Relaxed point defects in CuInHg2Be2Te6 (C2)

Each is one defect in a periodic cell, named by the atoms that it adds and removes. Nearby atoms may have rearranged, and its site needn't be the most stable one. Unless it was free, the lattice is the bulk crystal's, which may come from another functional.

One interstitial H atom (Be8Cu4HHg8In4Te24, charge +1), loosely relaxed in r2SCAN+rVV10:
49
Lattice="3.0986 9.0134 6.1121 3.0986 -9.0134 6.1121 12.3763 0 -0.0016" pbc="T T T"
Te 7.785 1.63 1.208
Te 1.647 1.76 1.358
Te 4.911 -1.478 1.617
Te 11.097 -1.487 1.635
Be 6.222 -2.999 3.044
Be 12.408 -3.014 3.049
In 9.282 0.139 3.033
In 3.18 0.096 3.129
Hg 6.208 3.055 3.058
Hg 12.097 3.26 3.3
Te 7.525 -1.492 4.467
Te 13.708 -1.497 4.475
Te 11.132 -4.454 4.564
Te 4.951 -4.45 4.554
Te 14.237 4.53 4.552
Te 8.049 4.551 4.574
Te 4.656 1.622 4.922
Te 10.765 1.533 4.975
Be 12.392 -5.886 6.109
Be 6.266 -5.838 6.079
Hg 3.167 -2.903 6.077
Hg 9.335 -2.906 6.079
Cu 6.23 -0.02 6.105
Cu 12.445 -0.032 6.139
Be 3.124 3.108 6.125
Be 9.289 3.124 6.14
Hg 6.242 6.041 6.137
Hg 12.414 6.087 6.1
H 4.636 -8.598 6.336
Te 7.768 1.615 7.337
Te 13.992 1.612 7.338
Te 7.514 -4.425 7.634
Te 13.655 -4.393 7.595
Te 4.389 4.561 7.641
Te 10.589 4.569 7.636
Te 4.907 -1.476 7.743
Te 11.09 -1.485 7.751
Be 6.189 -3.017 9.132
Be 12.394 -2.991 9.174
In 15.502 0.134 9.173
In 9.318 0.162 9.152
Hg 6.207 3.047 9.171
Hg 12.394 3.045 9.163
Te 7.562 -1.535 10.567
Te 13.721 -1.489 10.591
Te 10.825 1.607 11.02
Te 17.017 1.623 11.022
Cu 6.21 -0.054 12.169
Cu 12.426 -0.002 12.216

One interstitial H atom (Be8Cu4HHg8In4Te24, charge -1), relaxed in r2SCAN+rVV10:
49
Lattice="3.0986 9.0134 6.1121 3.0986 -9.0134 6.1121 12.3763 0 -0.0016" pbc="T T T"
Cu 6.22 0.033 0.028
Te 7.84 1.633 1.193
Te 1.648 1.621 1.295
Te 4.942 -1.477 1.649
Te 11.102 -1.454 1.585
Be 6.247 -3.052 3.018
In 9.313 0.125 3.047
Hg 6.199 2.885 3.112
Hg 12.383 3.029 3.071
In 3.174 0.123 3.176
Te 13.662 -1.484 4.391
Te 7.527 -1.499 4.45
Te 8.072 4.552 4.511
Te 11.078 -4.525 4.557
Te 4.954 -4.415 4.602
Te 14.172 4.645 4.57
Te 10.811 1.603 4.905
Te 4.584 1.671 4.952
Hg 3.101 -2.725 6.027
Cu 6.208 0.041 6.014
Hg 6.348 6.211 5.981
Hg 12.337 6.299 5.994
Cu 3.202 -8.977 6.131
Be 12.444 -5.854 6.092
Hg 9.296 -2.94 6.077
Cu 12.47 -0.004 6.055
Be 9.345 3.18 6.112
Be 6.182 -5.843 6.165
Be 14.925 3.8 6.751
Te 7.819 1.626 7.287
Te 13.974 1.621 7.357
Te 13.743 -4.415 7.596
Te 4.633 4.616 7.631
Te 10.673 4.57 7.626
H 14.062 4.569 7.624
Te 7.533 -4.461 7.672
Te 4.965 -1.458 7.725
Te 11.105 -1.488 7.673
Be 14.896 5.342 8.5
Be 12.415 -3.017 9.092
In 9.312 0.121 9.109
In 15.539 0.15 9.139
Be 6.23 -3.009 9.163
Hg 6.296 2.979 9.236
Hg 12.306 2.84 9.266
Te 13.623 -1.397 10.494
Te 7.527 -1.468 10.569
Te 17.03 1.595 11.025
Te 10.695 1.543 11.093

One interstitial H atom (Be18Cu9HHg18In9Te54, atomic moments summing to 0.7 μB), relaxed in r2SCAN+rVV10:
109
Lattice="9.2868 -9.0134 6.1113 -9.2868 -9.0134 -6.1113 9.2731 -9.0134 -12.2262" pbc="T T T"
Cu 0.281 -18.224 -18.093
H 1.303 -19.042 -17.211
In 3.042 -17.894 -15.339
Te 4.94 -22.506 -13.758
Te 1.825 -13.429 -13.739
Te 4.567 -16.433 -13.458
Te -1.602 -16.422 -13.43
Hg 6.143 -11.969 -12.254
Be 6.236 -23.95 -12.225
Hg 3.101 -20.959 -12.249
Cu 0.001 -18.032 -12.229
Cu 6.163 -18.02 -12.231
Be -3.105 -14.886 -12.22
Be 3.091 -14.894 -12.23
Be 9.276 -14.888 -12.221
Te 10.889 -25.251 -10.972
Te 1.579 -16.412 -11.022
Te 7.763 -16.416 -11.02
Te 7.447 -22.453 -10.697
Te -1.827 -13.462 -10.682
Te 4.356 -13.476 -10.678
Te 10.545 -13.464 -10.676
Te 4.869 -19.505 -10.599
Te 11.066 -19.501 -10.595
Te 1.783 -10.488 -10.588
Te 7.879 -10.542 -10.546
Be 6.169 -21.019 -9.175
Be 12.375 -21.013 -9.175
In 3.086 -17.888 -9.177
In 9.276 -17.887 -9.177
Hg -0.008 -15.006 -9.168
Hg 6.181 -15.011 -9.162
Hg 12.378 -15.001 -9.165
Be -3.099 -12.018 -9.16
Be 3.082 -12.014 -9.169
Be 9.26 -12.025 -9.153
Hg 9.23 -23.92 -9.101
In 6.14 -8.868 -9.144
Te 7.49 -19.504 -7.759
Te 13.676 -19.495 -7.753
Te 10.584 -10.497 -7.754
Te 1.806 -13.457 -7.653
Te -1.795 -10.499 -7.738
Te 4.376 -10.498 -7.727
Te 4.909 -22.469 -7.649
Te -4.359 -13.467 -7.634
Te 7.998 -13.475 -7.639
Te -1.586 -16.426 -7.319
Te 4.589 -16.422 -7.318
Te 10.782 -16.421 -7.325
Te 1.501 -7.401 -7.335
Hg 3.091 -20.938 -6.109
Hg 9.264 -20.932 -6.098
Cu 0.017 -18.026 -6.116
Cu 6.196 -18.027 -6.121
Cu 12.379 -18.025 -6.112
Be -3.086 -14.898 -6.099
Be 3.087 -14.879 -6.118
Be 9.281 -14.895 -6.107
Hg -6.207 -11.945 -6.101
Hg -0.012 -11.944 -6.097
Hg 6.186 -11.935 -6.11
Cu -3.093 -9.014 -6.109
Cu 3.08 -9.006 -6.109
Te 1.584 -16.4 -4.904
Te 7.775 -16.42 -4.897
Te 13.963 -16.411 -4.903
Te -1.507 -7.398 -4.9
Te 4.673 -7.398 -4.9
Te 4.365 -13.457 -4.577
Te 10.559 -13.455 -4.586
Te 1.28 -4.468 -4.594
Te 4.9 -19.51 -4.487
Te -1.805 -13.483 -4.549
Te -4.404 -10.503 -4.484
Te 1.774 -10.48 -4.483
Te 7.974 -10.488 -4.483
In 3.121 -17.871 -3.089
In 9.277 -17.899 -3.052
Hg 6.186 -14.994 -3.059
Hg 12.374 -14.985 -3.062
Be -3.091 -12.018 -3.054
Be 3.089 -11.994 -3.075
Be 9.283 -12.01 -3.066
In 6.188 -8.873 -3.061
Hg -0.012 -15.044 -3
In -0.004 -8.869 -3.048
Hg -3.102 -5.997 -3.043
Hg 3.099 -5.975 -3.039
Te 1.352 -1.524 -1.735
Te 1.82 -13.431 -1.557
Te -1.798 -10.484 -1.633
Te 4.397 -10.482 -1.647
Te 10.591 -10.493 -1.643
Te 8.007 -13.457 -1.549
Te -1.268 -4.448 -1.544
Te 4.598 -16.41 -1.207
Te 1.514 -7.402 -1.2
Te -1.479 -16.536 -1.109
Be 9.281 -14.893 -0.015
Be 3.135 -14.81 -0.028
Hg 0.001 -11.917 -0.003
Hg 6.199 -11.909 -0.021
Cu 3.114 -9.01 0.007
Te 4.713 -7.419 1.24
Te 4.404 -13.429 1.538
Te 7.989 -10.491 1.616
Be 9.277 -12.038 3.009
In 6.241 -8.882 3.096
